Relaxed surfaces of As2Sb7BiAl5Ga5 (P1)

Miller indices refer to the conventional cell with roughly a = 9.6 Å, b = 6.1 Å, c = 9.6 Å, alpha = 90.0°, beta = 90.0°, gamma = 90.0°. A slab's termination, or an adsorbate's site, needn't be the most stable one. Unless it was free, the lattice is the bulk crystal's, which may come from another functional.

A (20-1) slab (15 Al, 6 As, 3 Bi, 15 Ga and 21 Sb atoms), relaxed in r2SCAN with the first 20 atoms held:
60
Lattice="6.0765 0 0 -0.0104 21.4789 0 0 0 25.3796" pbc="T T F"
Ga 4.691 8.545 11.525
Sb 3.052 2.121 11.625
Ga 4.57 4.295 11.619
Sb 3.054 6.464 11.61
Bi 3.054 10.722 11.579
Al 4.486 13.045 11.627
As 3.021 15.045 11.625
Al 4.454 17.067 11.62
Ga 4.645 0.002 11.711
Sb 3.049 19.341 11.668
Al 1.393 2.037 13.722
Ga 1.618 15.046 13.686
Sb 0.003 17.168 13.737
Sb 0.012 4.324 13.791
Sb 0.009 8.536 13.788
Al 1.5 10.738 13.808
Sb 0.005 12.938 13.772
Al 1.424 19.435 13.776
As -0.01 21.463 13.75
Ga 1.634 6.438 13.855
Bi 2.834 19.373 6.9
Sb 2.892 6.438 7.093
Sb 2.931 10.652 7.068
Sb 2.831 15.037 7.09
As 2.877 2.165 7.206
Al 4.07 0.148 7.83
Ga 4.119 12.881 7.833
Ga 4.191 17.182 7.765
Al 4.045 4.182 7.866
Ga 4.239 8.534 7.931
Al 1.469 10.607 9.335
Ga 1.648 2.15 9.361
Al 1.505 6.536 9.392
Al 1.602 19.35 9.392
Sb 0.047 0.033 9.496
Sb 0.056 4.286 9.461
As 0.053 8.56 9.486
Sb 0.05 12.882 9.513
Ga 1.65 15.019 9.5
Sb 0.055 17.158 9.53
Bi 3.095 2.154 15.883
As 3.083 6.465 15.887
Sb 3.078 15.015 15.908
Sb 3.092 19.33 15.872
Ga 4.721 21.44 15.888
Al 4.567 4.469 16.007
Al 4.525 8.489 15.995
Sb 3.097 10.757 15.959
Ga 4.674 12.906 16.037
Ga 4.639 17.156 15.997
Ga 1.217 6.496 17.473
Al 1 10.869 17.535
Al 1.036 2.141 17.609
Al 1.014 14.922 17.559
Ga 1.151 19.293 17.638
As 5.911 12.895 18.184
Sb 5.932 4.41 18.324
Sb 5.929 8.596 18.285
Sb 5.839 21.417 18.327
Sb 5.887 17.14 18.371

A (102) slab (15 Al, 6 As, 3 Bi, 15 Ga and 21 Sb atoms), relaxed in r2SCAN with the first 20 atoms held:
60
Lattice="6.0765 0 0 -0.0005 21.4753 0 0 0 25.4161" pbc="T T F"
Al 1.436 12.884 11.526
Bi 3.062 6.392 11.644
Al 1.508 8.621 11.631
Sb 3.061 10.776 11.617
Sb 3.06 15.013 11.607
Ga 1.64 17.258 11.635
As 3.031 19.324 11.617
Ga 1.628 21.384 11.619
Sb 3.056 2.143 11.654
Al 1.397 4.24 11.74
Al 4.496 19.323 13.617
Sb 0.018 17.191 13.749
Sb 0.015 21.468 13.726
Ga 4.649 2.226 13.773
As 0.005 4.265 13.793
Ga 4.7 6.335 13.821
Sb 0.017 8.598 13.833
Sb 0.015 12.843 13.793
Ga 4.576 15.019 13.776
Al 4.466 10.725 13.89
Sb 3.257 2.205 7.024
Bi 3.268 14.95 7
Sb 3.219 10.723 7.104
Sb 3.271 19.366 7.079
As 3.167 6.434 7.188
Al 1.938 0.044 7.796
Al 1.969 17.205 7.819
Ga 2.029 4.384 7.85
Ga 2.047 8.486 7.863
Al 1.834 12.825 7.93
Al 4.466 6.445 9.279
Ga 4.508 2.152 9.4
Sb 6.043 8.599 9.447
Ga 4.595 10.839 9.406
Ga 4.607 14.928 9.426
Sb 6.049 4.312 9.485
As 6.049 12.874 9.514
Sb 6.057 17.173 9.539
Al 4.412 19.301 9.516
Sb 6.036 21.443 9.528
Sb 3.008 2.174 15.88
Al 1.392 4.307 15.892
Sb 3.018 6.444 15.893
As 3.007 10.733 15.904
Sb 3.012 14.998 15.931
Bi 3.01 19.276 15.913
Al 1.431 0.021 16.022
Ga 1.574 8.686 16.004
Ga 1.562 12.771 15.991
Al 1.373 17.103 16.069
Al 4.893 10.761 17.459
Al 4.981 2.105 17.619
Ga 5.011 6.427 17.585
Ga 5.066 15.1 17.55
Ga 5.107 19.195 17.599
As 0.162 17.124 18.213
Sb 0.236 4.274 18.322
Sb 0.177 8.644 18.298
Sb 0.188 12.87 18.297
Sb 0.208 21.418 18.417

A (-123) slab (25 Al, 10 As, 5 Bi, 25 Ga and 35 Sb atoms), relaxed in r2SCAN with the first 20 atoms held:
100
Lattice="14.8836 0 0 -4.944 17.537 0 0 0 23.3032" pbc="T T F"
Al 11.111 7.847 11.54
Al 3.612 7.859 11.525
As 3.737 0.026 11.648
As 11.152 0.002 11.638
Al 8.817 0.834 11.637
Al 1.399 0.853 11.593
Sb -1.219 7.058 11.649
Sb 8.643 14.044 11.633
Sb 1.227 14.06 11.645
Sb 1.255 3.523 11.674
Sb 8.72 3.51 11.696
Al 6.199 4.355 11.66
Ga 13.638 4.405 11.657
Bi 6.222 7.072 11.65
Sb 3.692 10.523 11.656
Sb 11.138 10.506 11.68
Ga 6.185 15.046 11.677
Ga -1.219 15.075 11.72
Ga 1.181 11.408 11.778
Ga 8.625 11.387 11.753
Bi 8.937 3.716 6.964
Sb 3.958 0.141 7.12
Sb 11.414 0.087 7.135
Sb 1.448 3.674 7.087
Sb -1.154 7.147 7.107
Sb 6.259 7.154 7.084
Sb 3.806 10.64 7.111
Sb 11.22 10.594 7.079
As 1.405 14.103 7.231
As 8.802 14.09 7.212
Ga 1.61 1.138 7.805
Al 9.074 1.12 7.797
Al -0.881 4.635 7.849
Al 6.537 4.639 7.816
Al -0.711 15.14 7.823
Ga 1.571 11.773 7.915
Ga 9.009 11.769 7.905
Al 6.691 15.093 7.858
Ga 3.966 8.141 7.962
Ga 11.418 8.109 7.956
Al 2.417 14.855 9.346
Al 9.796 14.867 9.328
Al 0.082 7.822 9.406
Al 7.542 7.838 9.354
Al -2.552 11.309 9.424
Ga 4.903 11.38 9.446
Ga 4.874 0.826 9.543
Sb 4.891 3.495 9.521
Sb 12.33 3.514 9.54
Ga 2.42 4.497 9.457
Ga 9.857 4.499 9.465
As 2.436 7.004 9.505
As 9.893 7.009 9.525
Bi -2.494 14.038 9.494
Sb 4.952 14.035 9.509
Sb 2.471 17.524 9.504
Sb 9.894 17.532 9.495
Ga 12.3 0.843 9.553
Sb -0.012 10.493 9.57
Sb 7.416 10.504 9.552
Al 12.23 0.837 13.742
Bi 14.841 0.001 13.781
Al 4.85 0.823 13.755
Sb 4.91 3.491 13.837
Sb 12.353 3.506 13.82
Sb 2.44 7.033 13.776
Sb 9.889 7.034 13.78
As -0.028 10.506 13.781
As 7.416 10.528 13.78
Sb -2.49 14.002 13.804
Sb 4.938 14.005 13.783
Sb 2.454 17.523 13.757
Ga 2.397 4.384 13.932
Ga -0.043 7.996 13.886
Ga 7.424 8.028 13.944
Al -2.385 11.319 13.875
Al 5.043 11.316 13.867
Al 9.855 14.805 13.919
Ga 2.428 14.861 13.899
Ga 9.847 4.389 13.956
Al 8.958 11.605 15.335
Ga 8.972 1.252 15.424
Al -0.76 4.62 15.43
Al 6.694 4.601 15.432
Al 1.488 11.605 15.352
Ga 1.581 1.313 15.475
Al 4.145 8.124 15.477
Ga 11.566 8.141 15.465
Ga -0.936 15.212 15.513
Ga 6.513 15.196 15.485
As 8.81 3.594 16.06
As 1.377 3.661 16.07
Sb 3.867 0.205 16.188
Sb 11.261 0.188 16.173
Sb -1.014 7.15 16.236
Sb 11.292 10.646 16.188
Sb 1.334 14.105 16.224
Sb 6.449 7.115 16.27
Bi 3.883 10.687 16.313
Sb 8.762 14.075 16.261

A (12-3) slab (25 Al, 10 As, 5 Bi, 25 Ga and 35 Sb atoms), relaxed in r2SCAN with the first 20 atoms held:
100
Lattice="14.8888 0 0 -4.9541 17.5366 0 0 0 23.2947" pbc="T T F"
Al 3.792 13.204 11.524
Al -3.653 13.258 11.527
Al 11.045 2.67 11.635
As 1.231 3.505 11.644
As 8.711 3.517 11.649
Sb -1.185 6.987 11.618
Sb 6.237 6.998 11.643
Sb 1.235 13.975 11.644
Al 1.238 16.631 11.617
Al 3.56 2.659 11.678
Ga 1.276 5.995 11.684
Ga 8.698 6.01 11.666
Sb 3.759 10.537 11.663
Bi 11.21 10.54 11.675
Sb 8.671 13.999 11.659
Ga 8.703 16.649 11.659
Sb -1.268 17.523 11.678
Sb 6.208 17.53 11.677
Ga -1.11 9.639 11.771
Ga 6.271 9.647 11.769
Bi 8.587 13.867 6.994
Sb 0.965 3.399 7.122
Sb 8.461 3.404 7.122
Sb 3.652 10.425 7.104
Sb 11.155 10.43 7.061
Sb 1.173 13.901 7.115
Sb -1.456 17.327 7.055
Sb 5.989 17.395 7.086
As -1.347 6.94 7.231
As 6.106 6.984 7.226
Al 3.296 2.331 7.766
Ga 10.793 2.391 7.812
Al 0.895 16.423 7.823
Al 8.328 16.439 7.816
Al 0.768 5.93 7.866
Al 8.208 5.937 7.864
Ga -1.535 9.262 7.914
Ga 5.895 9.309 7.905
Ga 10.96 12.919 7.943
Ga 3.48 12.924 7.961
Al 12.496 6.191 9.332
Al 5.053 6.257 9.328
Ga 2.56 9.678 9.441
Al 10 9.671 9.372
Al -0.065 13.219 9.41
Al 7.376 13.231 9.42
Ga -2.425 16.559 9.443
Sb 0.057 0.003 9.531
Sb 7.527 0.004 9.509
Bi 4.997 3.526 9.486
Sb 12.443 3.525 9.513
Sb 2.504 7.02 9.505
Sb 9.955 7.007 9.494
As 5.014 14.04 9.518
As -2.423 14.053 9.516
Ga 5.041 16.545 9.457
Ga 0.091 2.673 9.551
Ga 7.6 2.672 9.552
Sb 0.05 10.546 9.558
Sb 7.483 10.557 9.57
Al 0.117 2.694 13.74
Al 7.568 2.751 13.746
Sb 0.057 0.023 13.807
Bi 7.498 0.018 13.849
Sb 5.002 3.526 13.777
Sb 12.454 3.516 13.763
Sb 2.515 7.041 13.789
Sb 9.959 7.037 13.781
As 0.064 10.537 13.787
As 7.478 10.534 13.79
Sb -2.428 14.025 13.772
Sb 5.017 14.008 13.772
Ga 5.025 6.189 13.896
Al 12.492 6.192 13.893
Al 2.426 9.729 13.883
Al 9.83 9.714 13.929
Ga 0.053 13.042 13.879
Ga 7.495 13.039 13.887
Ga -2.391 16.667 13.948
Ga 5.122 16.653 13.951
Al 5.939 9.448 15.344
Al -1.501 9.483 15.342
Ga 3.435 2.238 15.438
Ga 10.872 2.248 15.423
Al 8.235 16.451 15.424
Ga 0.964 5.836 15.512
Ga 8.39 5.85 15.492
Al 3.322 12.897 15.465
Ga 10.773 12.925 15.455
Al 0.73 16.402 15.48
As -1.383 17.434 16.077
As 6.12 17.445 16.073
Sb 1.138 3.301 16.163
Sb 8.582 3.327 16.178
Sb 6.117 6.951 16.221
Sb 3.61 10.389 16.207
Sb 11.058 10.435 16.215
Sb 8.469 13.917 16.223
Sb 0.998 13.869 16.251
Bi -1.352 6.953 16.352
